Relaxed structures: P63/mmc Hf(0001) on Fd-3m LaPt2(111)

3 cells of Hf(0001) on 1 of LaPt2(111), with [01-10] along [10-1]; the film is strained by +0.1% and +0.1% in the plane and +0.0% along its normal. The learned potential PET-MAD placed the film on the substrate, for up to three pairs of terminations. DFT then relaxed up to 6 Å on each side of the interface, with the rest of the substrate held and the rest of the film rigid, and the same atoms of each slab alone.

The interface (Hf15La6Pt12), relaxed in r2SCAN+rVV10:
33
Lattice="5.516 0 0 -2.758 4.777 0 0 0 38.4" pbc="T T F"
La -0.005 3.196 6.718
Pt 1.378 0.788 8.223
Pt 4.158 0.794 8.231
Pt 2.763 3.201 8.228
La 0.001 3.188 9.993
Pt 2.758 1.591 10.488
La 5.513 0.003 11.05
Pt 2.758 0 12.735
Pt -1.379 2.389 12.735
Pt 1.379 2.389 12.735
La 2.759 4.77 14.457
Pt -0.003 3.18 14.976
La 2.752 1.588 15.522
Pt 0.048 1.587 17.206
Pt -1.393 3.938 17.206
Pt 1.367 4.01 17.201
La 2.767 1.587 18.796
Pt 2.763 4.764 19.604
Hf 0.906 1.559 21.663
Hf 3.653 3.193 21.669
Hf 0.941 4.769 21.665
Hf 4.593 1.575 24.101
Hf 1.838 3.177 24.103
Hf -0.927 4.765 24.099
Hf 0.913 1.574 26.637
Hf 3.671 3.167 26.637
Hf 0.913 4.759 26.637
Hf 4.588 1.57 29.197
Hf 1.83 3.162 29.197
Hf -0.928 4.754 29.197
Hf 0.909 1.57 31.618
Hf 3.667 3.162 31.618
Hf 0.909 4.754 31.618

The strained slab of P63/mmc Hf(0001) alone (Hf15), relaxed in r2SCAN+rVV10:
15
Lattice="5.516 0 0 -2.758 4.777 0 0 0 23.04" pbc="T T F"
Hf 0.923 1.578 6.595
Hf 3.681 3.17 6.595
Hf 0.923 4.763 6.596
Hf 4.601 1.579 8.957
Hf 1.843 3.171 8.958
Hf -0.916 4.763 8.957
Hf 0.918 1.568 11.519
Hf 3.676 3.16 11.519
Hf 0.918 4.753 11.519
Hf 4.593 1.563 14.079
Hf 1.835 3.156 14.079
Hf -0.923 4.748 14.079
Hf 0.914 1.564 16.5
Hf 3.672 3.156 16.5
Hf 0.914 4.748 16.5

The interface (Hf15La6Pt12), relaxed in r2SCAN+rVV10:
33
Lattice="5.516 0 0 -2.758 4.777 0 0 0 38.4" pbc="T T F"
Pt 1.356 0.787 7.353
Pt 4.162 0.788 7.351
Pt 2.757 3.219 7.356
La -0.003 3.188 8.4
Pt 2.757 1.59 9.533
La 5.512 0.001 10.014
Pt 2.758 0 11.727
Pt -1.379 2.389 11.727
Pt 1.379 2.389 11.727
La 0 0 13.416
Pt -0.002 3.186 13.952
La 2.752 1.595 14.5
Pt 0.029 1.571 16.195
Pt -1.411 3.968 16.199
Pt 1.387 4.013 16.203
La 2.756 1.592 17.851
La -0.014 3.186 18.691
Pt 5.5 0.02 18.823
Hf 1.697 0.209 21.128
Hf 4.474 1.431 21.144
Hf 2.03 3.224 21.128
Hf -0.025 3.218 23.461
Hf 5.49 0.022 23.648
Hf 2.724 1.619 23.653
Hf 1.808 0.026 26.11
Hf 4.566 1.619 26.11
Hf 1.808 3.211 26.11
Hf 5.483 0.021 28.67
Hf 2.725 1.614 28.67
Hf -0.033 3.206 28.67
Hf 1.804 0.022 31.091
Hf 4.562 1.614 31.091
Hf 1.804 3.206 31.091

The interface (Hf15La6Pt12), relaxed in r2SCAN+rVV10:
33
Lattice="5.516 0 0 -2.758 4.777 0 0 0 38.4" pbc="T T F"
Pt 0.014 0.025 7.051
La -0.004 3.19 7.344
Pt 1.386 0.787 9.268
Pt 4.141 0.802 9.263
Pt 2.751 3.185 9.258
La -0.001 3.184 10.873
Pt 2.757 1.59 11.486
La 2.754 4.776 12.038
Pt 2.758 0 13.715
Pt -1.379 2.389 13.715
Pt 1.379 2.389 13.715
La -2.751 4.774 15.491
Pt -0.005 3.187 15.991
La 2.753 1.594 16.304
Pt 0.001 1.598 18.361
Pt -1.36 3.963 18.372
Pt 1.368 3.969 18.361
La 2.754 1.586 19.386
Hf -2.749 4.765 20.88
Hf 0 3.18 20.962
Hf 2.773 1.603 22.027
Hf 0.69 1.618 23.871
Hf -1.693 3.411 23.869
Hf 1.058 4.577 23.869
Hf 0.016 0.012 26.361
Hf 2.774 1.605 26.361
Hf 0.016 3.197 26.361
Hf 3.691 0.008 28.921
Hf 0.933 1.6 28.921
Hf -1.825 3.192 28.921
Hf 0.012 0.008 31.342
Hf 2.77 1.6 31.342
Hf 0.012 3.192 31.342
